Relaxed crystal structures

Pb2VO2F5 (P-1), relaxed in r2SCAN:
{"group": "P-1", "cell": {"a": 5.738, "b": 7.319, "c": 8.232, "alpha": 100.53, "beta": 109.45, "gamma": 109.98}, "sites": [["Pb", "2i", 0.0133, 0.241, 0.3899], ["Pb", "2i", 0.2976, 0.7891, 0.2382], ["V", "2i", 0.3907, 0.3091, 0.0929], ["O", "2i", 0.0856, 0.2336, 0.0905], ["O", "2i", 0.4696, 0.8236, 0.8022], ["F", "2i", 0.1405, 0.5981, 0.4104], ["F", "2i", 0.2678, 0.0151, 0.4959], ["F", "2i", 0.2714, 0.149, 0.851], ["F", "2i", 0.2864, 0.5225, 0.9563], ["F", "2i", 0.452, 0.4489, 0.7029]]}

Na3VO2F4 (Pc), relaxed in r2SCAN:
{"group": "Pn", "cell": {"a": 5.456, "b": 5.67, "c": 7.836, "beta": 90.64}, "sites": [["V", "2a", 0.95, 0.2393, 0.012], ["Na", "2a", -0.0198, 0.2497, 0.5023], ["Na", "2a", 0.507, 0.1948, 0.2583], ["Na", "2a", 0.4594, 0.3124, 0.7627], ["F", "2a", 0.1135, 0.302, 0.2236], ["F", "2a", 0.8742, 0.1992, 0.7756], ["O", "2a", 0.7265, 0.4267, 0.0485], ["F", "2a", 0.2667, 0.0722, 0.9471], ["F", "2a", 0.1673, 0.5134, 0.9262], ["O", "2a", 0.8303, 0.9847, 0.0682]]}

CsVO2F2 (Amm2), relaxed in r2SCAN:
{"group": "Amm2", "cell": {"a": 6.327, "b": 5.436, "c": 5.586}, "sites": [["V", "2a", 0, 0, 0.09], ["Cs", "2b", 0.5, 0, 0.5254], ["O", "4d", 0, 0.2382, 0.2689], ["F", "4c", 0.2849, 0, 1.0118]]}

Rb2VOF4 (P4mm), relaxed in r2SCAN:
{"group": "P4mm", "cell": {"a": 6.243, "c": 3.838}, "sites": [["V", "1a", 0, 0, 0.104], ["O", "1a", 0, 0, 0.5325], ["F", "4d", 0.2146, 0.2146, 0.0349], ["Rb", "2c", 0.5, 0, 0.5509]]}

Pb2VO3F3 (Cm), relaxed in r2SCAN:
{"group": "Cm", "cell": {"a": 5.585, "b": 5.433, "c": 8.403, "beta": 108.35}, "sites": [["V", "2a", 0.09, 0, 0.0375], ["O", "4b", 0.2617, 0.2453, 0.0138], ["O", "2a", 0.1312, 0, 0.2482], ["F", "2a", 0.8988, 0, 0.7904], ["Pb", "2a", 0.7475, 0, 0.3356], ["Pb", "2a", 0.4233, 0, 0.7268], ["F", "4b", 0.5543, 0.2511, 0.5324]]}

Ba2VO3F3 (Cm), relaxed in r2SCAN:
{"group": "Cm", "cell": {"a": 5.935, "b": 5.745, "c": 8.394, "beta": 109.69}, "sites": [["V", "2a", 0.0875, 0, 0.027], ["O", "4b", 0.2507, 0.2327, 0.0072], ["O", "2a", 0.1135, 0, 0.2321], ["F", "2a", 0.8824, 0, 0.792], ["Ba", "2a", 0.6961, 0, 0.3177], ["Ba", "2a", 0.3879, 0, 0.7222], ["F", "4b", 0.5365, 0.2502, 0.521]]}

Ra2VO3F3 (Cm), relaxed in r2SCAN:
{"group": "Cm", "cell": {"a": 6.335, "b": 6.04, "c": 8.331, "beta": 111.2}, "sites": [["V", "2a", 0.0875, 0, 0.027], ["O", "4b", 0.238, 0.2222, 0.0099], ["O", "2a", 0.0955, 0, 0.2294], ["F", "2a", 0.8668, 0, 0.8026], ["Ra", "2a", 0.6939, 0, 0.3131], ["Ra", "2a", 0.3867, 0, 0.7247], ["F", "4b", 0.5335, 0.2503, 0.5228]]}

Ba2VO3F3 (Cm), relaxed in PBEsol:
{"group": "Cm", "cell": {"a": 5.829, "b": 5.658, "c": 8.39, "beta": 109.34}, "sites": [["V", "2a", 0.0875, 0, 0.027], ["O", "4b", 0.2551, 0.2364, 0.0068], ["O", "2a", 0.1178, 0, 0.2332], ["F", "2a", 0.887, 0, 0.7895], ["Ba", "2a", 0.6986, 0, 0.318], ["Ba", "2a", 0.3899, 0, 0.7221], ["F", "4b", 0.5389, 0.25, 0.5206]]}
